Relaxed point defects in CuAlSi2Zn2O8 (R3)

Each is one defect in a periodic cell, named by the atoms that it adds and removes. Nearby atoms may have rearranged, and its site needn't be the most stable one. Unless it was free, the lattice is the bulk crystal's, which may come from another functional.

Cu in place of one Si atom (Al6Cu7O48Si11Zn12, charge -4, atomic moments summing to 0.9 μB), loosely relaxed in r2SCAN:
84
Lattice="6.911 3.9901 -6.1498 -6.911 3.9901 -6.1498 0 7.9801 6.1498" pbc="T T T"
Cu 0.985 7.526 -11.208
O -2.13 6.778 -9.695
O -0.003 10.489 -9.694
O 1.907 6.746 -9.538
Al 2.754 7.765 -8.496
Al -1.262 10.505 -8.487
Al -1.678 5.682 -8.425
Zn 1.297 5.363 -7.161
O -1.956 6.553 -6.851
O 2.474 7.058 -6.861
O -0.582 10.129 -6.918
Zn -2.81 8.388 -6.792
Zn 1.495 10.507 -6.682
O -1.977 4.243 -5.521
O 0.2 5.718 -5.462
Si -1.435 5.759 -5.459
Si 2.915 7.818 -5.456
O 4.506 8.173 -5.537
Cu 5.922 6.286 -5.446
O 2.089 9.209 -5.351
O -2.602 9.695 -5.396
Si -1.071 10.734 -5.381
O -2.121 12.041 -5.383
Cu -0.933 14.027 -5.438
O 0.375 11.664 -5.328
O 4.555 4.884 -5.143
O -5.071 5.424 -5.062
O -1.954 6.62 -4.202
O 2.637 6.832 -4.211
Cu 1.035 13.166 -4.182
O -0.585 9.791 -4.063
O -0.446 2.614 -3.752
Si 4.05 4.216 -3.776
Zn 1.216 5.548 -3.828
O -4.554 7.752 -3.791
Zn -2.302 8.511 -3.789
Zn -5.566 9.361 -3.787
O -4.551 11.076 -3.789
O 2.439 3.977 -3.704
Si -5.278 6.308 -3.712
Zn 1.387 10.235 -3.721
O 2.321 11.867 -3.44
Cu 2.503 7.845 -2.619
O -2.399 3.849 -2.469
O 4.503 5.17 -2.5
O -4.785 5.462 -2.373
O 4.831 8.046 -2.409
Cu -0.766 10.987 -2.447
O -2.663 12.262 -2.445
Si -1.313 2.647 -2.326
Cu -1.657 6.033 -2.323
Si 5.453 9.552 -2.345
Si -4.19 11.798 -2.313
O -0.122 12.946 -2.207
O 0.39 5.595 -2.086
O -2.151 9.064 -1.963
O 1.899 9.46 -1.925
O -0.338 2.836 -1.071
O 4.899 10.364 -1.087
O -4.431 10.868 -1.08
O 2.17 4.129 -0.683
Si 1.236 5.473 -0.721
O -4.343 8.116 -0.697
Si -2.748 8.342 -0.677
Zn 4.201 12.111 -0.742
Zn 1.487 2.259 -0.622
O 2.181 6.781 -0.519
Zn -5.774 9.633 -0.486
Si 1.664 10.219 -0.548
O 2.298 11.723 -0.481
O -2.053 6.846 -0.447
O 0.074 10.418 -0.287
O 0.217 5.44 0.603
Al -1.54 5.68 0.745
O -2.28 9.208 0.69
O 2.25 9.286 0.705
Al 3.087 7.576 0.772
Al -1.251 10.666 0.78
Zn 1.57 10.229 2.324
O -1.795 6.356 2.371
Zn -2.833 8.219 2.362
O 0.162 5.405 3.868
O -2.082 9.191 3.897
O 1.821 9.189 3.912

Zn in place of one O atom (Al6Cu6O47Si12Zn13, charge +2), loosely relaxed in r2SCAN:
84
Lattice="6.911 3.9901 -6.1498 -6.911 3.9901 -6.1498 0 7.9801 6.1498" pbc="T T T"
Cu -0.102 7.905 -11.512
O -2.209 6.48 -9.816
O 2.075 6.775 -9.723
O -0.027 10.396 -9.74
Al 2.796 7.744 -8.459
Al -1.272 10.43 -8.518
Al -1.632 5.556 -8.428
Zn 1.228 5.401 -6.868
O -1.964 6.354 -6.867
Zn -2.865 8.162 -6.852
O -0.528 10.471 -6.877
O 2.359 7.072 -6.843
Zn 1.549 10.265 -6.799
Cu -4.523 3.877 -5.694
O -2.185 4.058 -5.532
O 4.453 8.053 -5.498
O 0.052 5.428 -5.358
Si -1.577 5.57 -5.418
Si 2.847 7.772 -5.387
O -2.447 9.379 -5.371
Si -1.392 10.627 -5.448
Zn -1.785 13.196 -5.396
O 2.068 9.216 -5.289
O 4.856 4.604 -5.165
O -4.853 5.592 -5.05
O 0.204 13.711 -5.138
O -2.109 6.446 -4.196
O -0.413 10.69 -4.193
O 2.508 6.857 -4.123
O 2.52 3.969 -3.808
Si 4.135 4.04 -3.815
Zn 1.197 5.505 -3.758
Zn -2.746 8.201 -3.752
O 4.886 10.309 -3.752
O -4.498 11.053 -3.826
O 2.051 12.12 -3.817
Si 1.127 13.452 -3.774
Si -5.294 6.317 -3.685
Zn 1.431 10.209 -3.719
O -4.695 7.816 -3.618
O -2.389 3.76 -2.466
O 4.684 4.924 -2.503
O 4.793 7.964 -2.47
Si -1.356 2.513 -2.388
O -4.84 5.394 -2.381
Si 5.322 9.507 -2.357
Si -4.051 11.763 -2.377
O -2.449 12.018 -2.432
O 0.131 13.402 -2.445
Cu -1.69 5.933 -2.319
Cu -0.908 10.354 -2.309
Cu 2.807 7.553 -2.16
O 0.304 5.451 -2.073
O 1.971 9.456 -2.051
O -2.338 8.905 -2.03
O -0.364 2.601 -1.136
O -4.461 10.83 -1.13
O 4.815 10.188 -0.97
Zn 4.176 12.052 -0.768
Zn 1.483 2.2 -0.699
Si 1.127 5.359 -0.708
Si -2.857 8.203 -0.686
Zn -5.751 9.446 -0.73
Si 1.607 10.241 -0.698
O 2.251 11.744 -0.663
O 2.129 4.072 -0.634
O -4.481 7.984 -0.6
O -2.196 6.715 -0.462
O 2.071 6.693 -0.491
O -0.01 10.392 -0.463
O 0.113 5.384 0.624
O -2.357 9.109 0.624
O 2.175 9.362 0.621
Cu -0.856 2.42 0.708
Al 2.817 7.691 0.705
Al -1.289 10.539 0.729
Al -1.659 5.603 0.762
Zn 1.2 5.437 2.307
Zn -2.923 8.169 2.295
Zn 1.526 10.279 2.336
O -0.479 10.444 2.335
O 0.039 5.489 3.841
O -2.226 9.097 3.836
O 2.097 9.22 3.849

Zn in place of one O atom (Al6Cu6O47Si12Zn13, charge -2), loosely relaxed in r2SCAN:
84
Lattice="6.911 3.9901 -6.1498 -6.911 3.9901 -6.1498 0 7.9801 6.1498" pbc="T T T"
O 1.976 6.749 -9.723
O 0.039 10.43 -9.746
O -2.324 6.869 -9.592
Al -1.543 5.759 -8.521
Al 2.72 7.724 -8.489
Al -1.21 10.505 -8.524
O 0.207 5.494 -8.325
Zn -2.949 8.103 -6.872
O -0.433 10.333 -6.901
Zn 1.596 10.364 -6.869
Zn 1.375 5.385 -6.754
O -1.956 6.354 -6.843
O 2.366 7.146 -6.827
Zn 0.163 15.544 -5.886
Cu -4.321 3.653 -5.574
O -2.221 11.756 -5.57
O -2.139 4.031 -5.533
Cu 6.073 5.617 -5.524
Si -1.295 10.413 -5.465
Si -1.554 5.554 -5.431
Si 2.85 7.857 -5.382
O 4.45 8.069 -5.42
O -2.284 9.12 -5.379
O 2.156 9.347 -5.351
O 0.072 5.419 -5.337
Cu -0.723 13.388 -5.279
O -4.692 5.591 -5.055
O 4.174 5.108 -5.029
O -0.357 10.407 -4.184
O -2.032 6.352 -4.135
O 2.284 7.064 -4.115
O -4.419 11.12 -3.865
Zn 3.926 12.192 -3.774
Si 3.889 4.316 -3.669
Zn 1.075 5.632 -3.687
Si -5.239 6.318 -3.734
Zn -2.648 8.122 -3.725
Zn 1.492 10.229 -3.731
O 4.896 10.353 -3.711
O 1.998 12.151 -3.749
Si 0.918 13.434 -3.727
O 2.28 4.06 -3.557
O -4.608 7.817 -3.631
O -2.467 3.737 -2.555
O -2.361 12.217 -2.568
Si -1.378 2.537 -2.375
O 4.483 5.214 -2.382
O -4.8 5.406 -2.405
O 4.847 8.022 -2.442
Si -3.929 11.81 -2.42
Si 5.397 9.557 -2.309
Cu -1.196 10.526 -2.286
Cu -1.763 5.749 -2.213
Cu 2.745 7.616 -2.207
O 0.288 5.647 -1.961
O -2.078 8.74 -2.006
O 1.949 9.499 -2.027
O -4.05 10.732 -1.266
O -0.419 2.818 -1.144
O 4.868 10.209 -0.946
O -4.38 8.043 -0.678
Si -2.759 8.171 -0.669
Zn -5.624 9.648 -0.651
Si 1.655 10.288 -0.661
Zn 1.307 2.068 -0.604
O 2.05 4.041 -0.593
Si 1.156 5.402 -0.642
O 2.379 11.737 -0.621
Zn 4.432 12.049 -0.554
O -2.168 6.67 -0.39
O 2.197 6.672 -0.439
O 0.041 10.475 -0.448
O 0.154 5.448 0.692
Al 2.941 7.779 0.684
O -2.284 9.077 0.654
O 2.161 9.382 0.652
Al -1.238 10.525 0.726
Al -1.622 5.582 0.851
Zn 1.326 5.478 2.33
O -0.487 10.428 2.35
Zn 1.541 10.276 2.408
O 0.109 5.512 3.772
O -2.221 9.117 3.885
O 2.077 9.177 3.905

Zn in place of one O atom (Al6Cu6O47Si12Zn13, charge -4), loosely relaxed in r2SCAN:
84
Lattice="6.911 3.9901 -6.1498 -6.911 3.9901 -6.1498 0 7.9801 6.1498" pbc="T T T"
O -2.209 6.793 -9.697
O 0.117 10.417 -9.716
O 2.146 6.809 -9.567
Al -1.203 10.38 -8.601
Al -1.55 5.713 -8.482
Al 2.819 7.865 -8.383
O 0.218 5.647 -8.254
Zn -3.004 8.056 -7.028
O -0.663 9.833 -7.012
O -1.986 6.373 -6.856
O 2.364 7.226 -6.768
Zn 1.42 5.45 -6.694
Zn 1.329 10.727 -6.498
Cu -5.369 3.846 -5.722
Cu 6.353 4.906 -5.633
O -2.065 4.078 -5.539
O 4.448 8.208 -5.508
O -2.84 9.139 -5.492
Si -1.416 9.964 -5.539
O -2.136 11.503 -5.536
Si -1.559 5.599 -5.422
Si 2.858 7.984 -5.357
O 0.078 5.566 -5.323
O 4.39 4.995 -5.176
O 2.178 9.46 -5.248
Cu -0.313 14.543 -5.109
O -4.661 5.683 -5.036
Zn -0.152 12.169 -5.02
O -0.636 9.075 -4.415
O -2.108 6.368 -4.145
O 2.434 7.057 -4.118
O 2.347 4.026 -3.783
Si 3.961 4.234 -3.836
O 4.979 10.364 -3.796
O -4.446 11.152 -3.84
O -0.456 2.529 -3.675
Zn 1.171 5.673 -3.725
Si -5.16 6.363 -3.656
Zn -2.484 8.216 -3.693
Zn 1.08 10.247 -3.744
O -4.543 7.87 -3.58
O 2.136 12.222 -3.554
Si 1.12 13.523 -3.53
Cu -1.039 10.826 -2.91
O 4.409 5.165 -2.554
O 4.969 7.973 -2.507
O -2.472 12.217 -2.46
O -2.357 3.808 -2.375
Si 5.426 9.546 -2.39
Si -4.059 11.849 -2.364
O -4.694 5.514 -2.321
Cu -1.758 5.996 -2.27
Cu 2.921 7.924 -2.305
Si -1.347 2.544 -2.248
O 1.817 9.522 -2.053
O 0.29 5.638 -2.047
O -2.056 9.106 -1.982
O 4.746 10.173 -1.107
O -4.393 10.894 -1.147
O -0.454 2.6 -0.938
O 1.995 4.066 -0.796
Si 1.169 5.46 -0.72
O -4.211 8.12 -0.689
Si -2.628 8.342 -0.692
Zn 4.363 11.973 -0.706
Zn 1.385 2.161 -0.593
Zn -5.761 9.471 -0.638
Si 1.681 10.274 -0.645
O 2.361 11.757 -0.624
O 2.147 6.757 -0.526
O -1.935 6.858 -0.466
O 0.143 10.473 -0.208
O 0.205 5.45 0.639
O 2.326 9.35 0.609
Al 3.021 7.683 0.674
O -2.206 9.148 0.714
Al -1.562 5.667 0.75
Al -1.201 10.598 0.839
Zn 1.368 5.463 2.313
Zn -2.902 8.182 2.348
Zn 1.539 10.259 2.283
O 0.133 5.638 3.75
O -2.205 9.134 3.877
O 2.055 9.286 3.856

Zn in place of one O atom (Al6Cu6O47Si12Zn13, charge -1, atomic moments summing to 0.7 μB), loosely relaxed in r2SCAN:
84
Lattice="6.911 3.9901 -6.1498 -6.911 3.9901 -6.1498 0 7.9801 6.1498" pbc="T T T"
O 1.986 6.742 -9.761
O -2.167 6.796 -9.684
O 0.019 10.412 -9.737
Al -1.576 5.708 -8.463
Al 2.728 7.714 -8.507
Al -1.211 10.488 -8.496
O 2.374 7.104 -6.855
Zn 1.595 10.329 -6.85
O -0.436 10.368 -6.87
Zn 1.305 5.382 -6.811
O -1.948 6.366 -6.826
Zn -2.91 8.148 -6.842
Zn 0.119 15.778 -5.957
Cu 5.979 5.92 -5.588
Cu -4.371 3.625 -5.526
O -2.147 4.033 -5.535
O 4.472 8.043 -5.456
O -2.234 11.796 -5.515
Si -1.555 5.549 -5.408
Si 2.867 7.809 -5.406
Si -1.289 10.465 -5.427
O 0.074 5.401 -5.331
O -2.268 9.16 -5.342
O 2.158 9.289 -5.348
Cu -0.772 13.538 -5.317
O 4.28 5.027 -5.05
O -4.746 5.58 -5.068
O -0.326 10.483 -4.163
O -2.051 6.358 -4.129
O 2.355 6.972 -4.148
O -4.453 11.108 -3.826
O 2.057 12.126 -3.756
Si 0.976 13.389 -3.79
Si 3.982 4.237 -3.693
Zn 1.139 5.551 -3.694
Si -5.261 6.31 -3.732
Zn -2.675 8.124 -3.722
Zn 1.524 10.203 -3.735
O 4.914 10.326 -3.704
O -4.635 7.807 -3.62
O 2.378 3.987 -3.544
O -2.458 3.747 -2.555
O -2.394 12.169 -2.498
Si -1.362 2.554 -2.397
O 4.561 5.122 -2.393
O -4.817 5.391 -2.409
O 4.837 8.002 -2.423
Si -3.973 11.801 -2.382
Cu 2.708 7.573 -2.262
Si 5.383 9.534 -2.29
Cu -1.129 10.488 -2.274
O 0.176 13.423 -2.283
Cu -1.73 5.779 -2.207
O 0.315 5.636 -1.978
O -2.182 8.786 -1.999
O 1.976 9.484 -2.027
O -0.373 2.847 -1.184
O -4.182 10.762 -1.196
O 4.871 10.225 -0.932
Si -2.81 8.182 -0.654
Si 1.648 10.275 -0.672
Zn 1.39 2.189 -0.631
O 2.09 4.091 -0.572
Si 1.17 5.437 -0.641
O -4.435 8.04 -0.618
Zn -5.697 9.614 -0.601
O 2.336 11.746 -0.63
Zn 4.339 12.06 -0.606
O 0.031 10.448 -0.461
O -2.204 6.68 -0.388
O 2.195 6.712 -0.434
O 0.154 5.463 0.687
Al 2.928 7.785 0.727
O -2.301 9.081 0.66
O 2.152 9.389 0.655
Al -1.249 10.524 0.713
Al -1.626 5.581 0.836
O -0.479 10.44 2.33
Zn 1.293 5.462 2.358
Zn -2.926 8.182 2.379
Zn 1.528 10.255 2.391
O 0.104 5.495 3.84
O -2.189 9.123 3.887
O 2.08 9.199 3.917

Zn in place of one O atom (Al6Cu6O47Si12Zn13, charge -3, atomic moments summing to 0.7 μB), loosely relaxed in r2SCAN:
84
Lattice="6.911 3.9901 -6.1498 -6.911 3.9901 -6.1498 0 7.9801 6.1498" pbc="T T T"
O -2.191 6.806 -9.702
O 0.076 10.368 -9.719
O 2.149 6.744 -9.572
Al -1.217 10.368 -8.576
Al -1.556 5.755 -8.459
Al 2.817 7.833 -8.403
O 0.197 5.561 -8.291
Zn -2.97 8.111 -6.996
O -0.661 9.776 -6.993
O -1.989 6.383 -6.838
O 2.379 7.194 -6.784
Zn 1.401 5.454 -6.72
Zn 1.335 10.664 -6.569
Cu 6.36 4.956 -5.697
Cu -5.328 3.881 -5.646
O -2.076 4.085 -5.512
O 4.478 8.136 -5.489
Si -1.35 10.066 -5.508
O -2.156 11.538 -5.533
Si -1.553 5.601 -5.407
Si 2.882 7.943 -5.373
O -2.647 9.066 -5.395
O 0.084 5.568 -5.333
O 2.216 9.43 -5.307
Zn -0.133 12.303 -5.321
O 4.404 4.979 -5.181
Cu -0.321 14.619 -5.121
O -4.65 5.677 -5.02
O -0.504 9.5 -4.213
O -2.051 6.385 -4.116
O 2.426 7.053 -4.118
O 2.346 4.028 -3.782
Si 3.957 4.24 -3.834
Zn 1.272 10.303 -3.777
O 4.923 10.335 -3.78
O -4.411 11.17 -3.829
O -0.463 2.488 -3.713
Zn 1.167 5.666 -3.726
Si -5.208 6.338 -3.653
Zn -2.642 8.149 -3.658
O -4.628 7.861 -3.577
O 2.077 12.158 -3.592
Si 1.074 13.495 -3.58
Cu -1.186 10.651 -2.768
O 4.388 5.172 -2.546
O 4.986 7.975 -2.453
O -2.359 12.194 -2.48
O -2.355 3.785 -2.395
Si 5.417 9.556 -2.367
Si -3.969 11.871 -2.374
Si -1.346 2.517 -2.28
O -4.72 5.486 -2.323
Cu 2.917 7.921 -2.315
Cu -1.754 5.909 -2.228
O 1.814 9.529 -2.058
O 0.312 5.645 -2.034
O -2.11 8.961 -1.985
O 4.747 10.184 -1.075
O -4.275 10.939 -1.138
O -0.41 2.569 -1
O 2.028 4.083 -0.729
Si 1.179 5.467 -0.703
O -4.296 8.145 -0.674
Si -2.701 8.282 -0.662
Zn -5.708 9.658 -0.722
Si 1.628 10.28 -0.655
Zn 4.306 11.98 -0.714
Zn 1.439 2.173 -0.609
O 2.317 11.754 -0.629
O 2.195 6.733 -0.493
O -2.045 6.793 -0.433
O 0.063 10.471 -0.309
O 0.189 5.478 0.638
O 2.248 9.366 0.615
Al 3.004 7.736 0.68
O -2.245 9.126 0.707
Al -1.587 5.629 0.774
Al -1.236 10.581 0.811
Zn 1.347 5.498 2.292
Zn -2.926 8.162 2.349
Zn 1.527 10.271 2.318
O 0.122 5.705 3.725
O -2.231 9.123 3.866
O 2.19 9.329 3.859

Zn in place of one Cu atom (Al6Cu5O48Si12Zn13, charge +1), loosely relaxed in r2SCAN:
84
Lattice="6.911 3.9901 -6.1498 -6.911 3.9901 -6.1498 0 7.9801 6.1498" pbc="T T T"
O -0.072 10.492 -9.784
O -2.11 6.764 -9.71
O 2.152 6.757 -9.704
Al -1.586 5.636 -8.48
Al 2.824 7.787 -8.476
Al -1.23 10.554 -8.445
Zn 1.229 5.441 -6.85
O -1.945 6.346 -6.868
O 2.39 7.133 -6.854
Zn -2.808 8.172 -6.852
Zn 1.601 10.342 -6.853
O -0.419 10.461 -6.863
O -2.343 11.764 -5.556
O -2.11 4.042 -5.514
O 4.508 8.072 -5.494
Cu -4.304 3.546 -5.39
Si -1.568 5.572 -5.424
Zn 5.784 6.514 -5.369
Si 2.866 7.839 -5.417
Si -1.297 10.526 -5.423
Cu -1.674 13.919 -5.386
O 0.066 5.53 -5.326
O -2.174 9.148 -5.336
O 2.193 9.315 -5.334
O 4.659 4.964 -5.113
O -5.069 5.49 -5.135
O 0.328 13.498 -5.092
O -2.191 6.357 -4.184
O 2.489 6.921 -4.177
O -0.311 10.631 -4.179
Si -5.328 6.303 -3.782
O 4.982 10.347 -3.787
O -4.521 11.097 -3.802
O -0.431 2.509 -3.742
O 2.512 4.065 -3.722
Si 4.123 4.249 -3.748
Zn 1.182 5.564 -3.716
O -4.669 7.783 -3.702
Zn -2.695 8.165 -3.713
Zn 1.516 10.234 -3.717
O 2.177 12.11 -3.675
Si 1.199 13.411 -3.75
O -4.862 5.409 -2.452
O 4.793 8.036 -2.476
O -2.439 12.114 -2.478
O -2.346 3.791 -2.391
O 4.638 5.126 -2.431
Si 5.36 9.554 -2.354
Si -4.033 11.826 -2.372
O 0.184 13.434 -2.419
Si -1.305 2.546 -2.317
Cu -1.682 5.963 -2.328
Cu 2.574 7.536 -2.304
Cu -0.907 10.46 -2.306
O 0.307 5.46 -2.02
O -2.291 8.941 -2.014
O 1.978 9.49 -2.02
O 4.77 10.335 -1.099
O -4.45 10.944 -1.114
O -0.359 2.591 -0.995
Zn 1.577 2.236 -0.72
Si 1.185 5.399 -0.679
Si -2.799 8.236 -0.669
Si 1.614 10.282 -0.676
Zn 4.179 12.101 -0.671
O 2.181 4.109 -0.638
O -4.415 8.041 -0.608
Zn -5.715 9.557 -0.648
O 2.244 11.787 -0.599
O -2.134 6.737 -0.477
O 2.105 6.739 -0.47
O -0.004 10.44 -0.456
O 2.128 9.397 0.645
O 0.165 5.362 0.652
Al 2.838 7.763 0.737
O -2.271 9.095 0.667
Al -1.591 5.651 0.759
Al -1.227 10.537 0.779
Zn 1.601 10.353 2.326
Zn 1.262 5.448 2.375
Zn -2.82 8.182 2.375
O 2.121 9.291 3.835
O 0.08 5.488 3.886
O -2.171 9.144 3.914

Zn in place of one Al atom (Al5Cu6O48Si12Zn13, charge -1), relaxed in r2SCAN:
84
Lattice="6.911 3.9901 -6.1498 -6.911 3.9901 -6.1498 0 7.9801 6.1498" pbc="T T T"
O 0.084 10.436 -9.858
O -2.199 6.673 -9.742
O 2.125 6.756 -9.692
Al -1.624 5.628 -8.477
Al 2.83 7.78 -8.471
Zn -1.243 10.547 -8.49
Zn 1.251 5.442 -6.87
O -1.94 6.338 -6.86
O 2.375 7.13 -6.86
Zn 1.583 10.314 -6.861
Zn -2.832 8.183 -6.832
O -0.338 10.521 -6.734
O -2.116 4.047 -5.516
O 4.472 8.106 -5.539
O -2.343 11.777 -5.496
Cu -4.331 3.544 -5.402
O 0.083 5.474 -5.359
Si -1.549 5.568 -5.429
Si 2.875 7.836 -5.41
Si -1.272 10.549 -5.39
Cu -1.705 13.914 -5.427
O -2.166 9.17 -5.327
O 2.155 9.303 -5.321
O 4.59 4.939 -5.065
O -4.742 5.527 -5.109
O 0.315 13.507 -5.1
O -2.071 6.39 -4.171
O 2.43 6.942 -4.174
O -0.363 10.642 -4.076
O -0.468 2.464 -3.789
O 2.433 3.998 -3.752
Si -5.223 6.306 -3.782
O -4.549 11.096 -3.79
Si 1.172 13.413 -3.753
Si 4.06 4.194 -3.742
Zn 1.192 5.543 -3.734
O -4.585 7.809 -3.678
Zn -2.641 8.183 -3.721
Zn 1.484 10.219 -3.729
O 2.146 12.11 -3.689
O -2.352 3.816 -2.47
O 4.675 8.165 -2.51
Si -1.333 2.557 -2.361
O 4.522 4.98 -2.39
O -4.76 5.424 -2.431
Si 5.343 9.607 -2.376
O -2.486 12.104 -2.426
O 0.152 13.431 -2.427
Cu -1.676 5.964 -2.299
Cu 2.729 7.538 -2.254
Si -4.081 11.803 -2.344
Cu -0.956 10.513 -2.212
O 0.331 5.51 -2.027
O -2.278 8.936 -2.004
O 1.932 9.486 -2.024
O -0.327 2.645 -1.136
O 4.825 10.45 -1.125
O -4.477 10.884 -1.105
Si 1.186 5.412 -0.677
Si -2.809 8.225 -0.673
Zn -5.758 9.487 -0.669
Si 1.617 10.283 -0.676
Zn 1.5 2.224 -0.617
O 2.147 4.105 -0.592
O -4.417 8.022 -0.61
O 2.252 11.783 -0.634
Zn 4.206 12.191 -0.624
O -2.127 6.745 -0.475
O 2.133 6.732 -0.46
O 0.003 10.444 -0.432
O 0.162 5.429 0.643
O 2.122 9.388 0.644
Cu -0.821 2.404 0.717
O -2.305 9.106 0.654
Al -1.604 5.628 0.758
Al 2.841 7.757 0.752
Al -1.253 10.535 0.758
O -1.9 6.43 2.332
Zn 1.24 5.39 2.35
Zn -2.848 8.181 2.366
Zn 1.553 10.287 2.367
O 0.066 5.493 3.859
O -2.253 9.193 3.888
O 2.056 9.251 3.898

Zn in place of one Si atom (Al6Cu6O48Si11Zn13, charge -2), loosely relaxed in r2SCAN:
84
Lattice="6.911 3.9901 -6.1498 -6.911 3.9901 -6.1498 0 7.9801 6.1498" pbc="T T T"
O 2.093 6.819 -9.77
O -2.205 6.753 -9.692
O 0.034 10.493 -9.71
Al 2.798 7.765 -8.546
Al -1.204 10.559 -8.477
Al -1.719 5.667 -8.39
Zn 1.184 5.432 -6.94
O 2.438 7.058 -6.921
O -0.42 10.429 -6.894
O -2.078 6.466 -6.813
Zn -2.783 8.358 -6.815
Zn 1.589 10.341 -6.832
O 4.485 8.15 -5.555
O -2.125 4.165 -5.491
Si 2.9 7.785 -5.495
O 0.049 5.647 -5.355
Si -1.593 5.691 -5.406
Cu 5.989 6.437 -5.384
O 2.054 9.166 -5.391
O -2.259 9.461 -5.388
Si -1.137 10.857 -5.393
O -2.387 11.939 -5.436
O -0.017 12.446 -5.443
Cu -1.363 13.864 -5.171
O 4.653 4.887 -5.137
O -4.927 5.517 -5.108
O 2.6 6.828 -4.24
O -2.121 6.526 -4.149
O -0.373 10.334 -4.054
Zn 1.02 13.152 -3.858
O -0.46 2.591 -3.773
Si 4.082 4.267 -3.773
Zn 1.16 5.604 -3.774
Si -5.241 6.331 -3.76
Zn -2.587 8.394 -3.814
O 2.464 4.089 -3.7
O -4.589 7.824 -3.733
Zn 1.517 10.114 -3.713
O 2.346 11.792 -3.706
Cu 2.55 7.797 -2.575
O 4.617 5.166 -2.48
O -2.364 3.849 -2.433
O -4.763 5.452 -2.425
O 4.804 8.055 -2.41
O -2.6 12.142 -2.356
Si -1.306 2.625 -2.326
Cu -1.686 5.97 -2.312
Si 5.402 9.573 -2.327
Si -4.188 11.853 -2.319
Cu -0.925 10.63 -2.213
O -0.037 13.346 -2.232
O 0.343 5.585 -2.05
O -2.27 8.988 -2.02
O 1.909 9.458 -1.897
O -0.31 2.759 -1.088
O 4.902 10.396 -1.055
O -4.667 10.946 -1.096
O 2.193 4.196 -0.663
Si 1.21 5.492 -0.705
O -4.368 8.017 -0.668
Si -2.768 8.268 -0.684
Zn 4.195 12.147 -0.716
Zn 1.532 2.333 -0.618
Zn -5.815 9.377 -0.592
Si 1.593 10.315 -0.597
O 2.127 6.82 -0.491
O 2.259 11.797 -0.55
O -2.057 6.805 -0.449
O -0.014 10.538 -0.392
O 0.197 5.444 0.624
O -2.28 9.175 0.637
O 2.078 9.424 0.726
Cu -4.756 11.274 0.748
Al -1.565 5.656 0.759
Al 2.821 7.786 0.774
Al -1.288 10.644 0.782
Zn 1.266 5.419 2.342
O -1.84 6.348 2.375
O 2.297 7.15 2.378
Zn -2.79 8.202 2.365
Zn 1.543 10.389 2.385
O 0.113 5.427 3.854
O -2.117 9.193 3.888
O 1.984 9.317 3.904

Al in place of one O atom (Al7Cu6O47Si12Zn12, charge +1), loosely relaxed in r2SCAN:
84
Lattice="6.911 3.9901 -6.1498 -6.911 3.9901 -6.1498 0 7.9801 6.1498" pbc="T T T"
O -2.284 6.763 -9.662
O 2.104 6.978 -9.672
O -0.033 10.415 -9.724
Al -1.295 10.487 -8.532
Al -1.691 5.715 -8.423
O 0.106 5.709 -8.405
Al 2.861 7.87 -8.391
Zn 1.57 10.472 -6.996
Zn -2.9 8.154 -6.877
O -0.615 10.133 -6.937
Zn 1.26 5.456 -6.792
O -2.077 6.338 -6.796
O 2.361 7.197 -6.793
O -2.173 3.995 -5.526
Si -1.443 10.358 -5.532
O -2.333 11.692 -5.55
Si -1.635 5.522 -5.399
Cu 5.956 6.394 -5.396
Si 2.789 7.972 -5.385
O 2.111 9.479 -5.374
Cu -0.57 13.929 -5.429
O 0.007 5.493 -5.343
O 4.397 8.12 -5.338
O -2.287 9.029 -5.245
O 4.513 4.949 -5.121
O -4.974 5.448 -5.119
Al 0.769 11.873 -5.108
O -0.266 10.582 -4.361
O -2.196 6.257 -4.105
O 2.073 7.319 -4.066
O -0.46 2.465 -3.772
O 2.36 4.095 -3.784
Si 3.985 4.236 -3.785
Si -5.32 6.279 -3.795
O -4.666 7.769 -3.762
O -4.477 11.146 -3.809
Zn 3.876 12.197 -3.831
O 1.879 12.409 -3.836
Zn 1.12 5.613 -3.74
O 4.895 10.402 -3.672
Si 0.931 13.853 -3.69
Zn -2.731 8.032 -3.609
Zn 1.112 9.219 -3.634
O 4.445 5.159 -2.474
Si -1.349 2.486 -2.353
O -2.335 3.778 -2.379
O -4.797 5.472 -2.427
O 4.895 8.096 -2.378
Cu -0.929 10.543 -2.368
Si -3.999 11.833 -2.367
O -2.381 12.096 -2.449
Cu -1.7 5.879 -2.25
Si 5.466 9.635 -2.287
O -1.868 8.816 -2.061
O 0.318 5.597 -2.024
Cu 2.973 7.636 -2.027
O 1.982 9.481 -2.002
O -4.412 10.877 -1.155
O -0.364 2.495 -1.103
O -4.105 8.025 -0.933
Zn -5.603 9.342 -0.875
O 5.147 10.367 -0.873
Zn 1.492 2.228 -0.662
O 2.103 4.114 -0.664
Si 1.149 5.432 -0.675
Si -2.521 8.177 -0.729
Si 1.627 10.331 -0.683
O 2.298 11.813 -0.723
Zn 4.27 12.101 -0.674
O 0.017 10.525 -0.478
O -1.97 6.681 -0.405
O 2.11 6.744 -0.42
O -2.211 9.064 0.645
O 2.145 9.464 0.646
O 0.157 5.38 0.665
Al 2.85 7.83 0.736
Cu -4.532 11.416 0.674
Al -1.222 10.54 0.761
Al -1.592 5.612 0.902
Zn 1.364 5.464 2.242
Zn 1.553 10.329 2.387
O 0.163 5.585 3.704
O -2.303 9.133 3.831
O 2.184 9.301 3.887
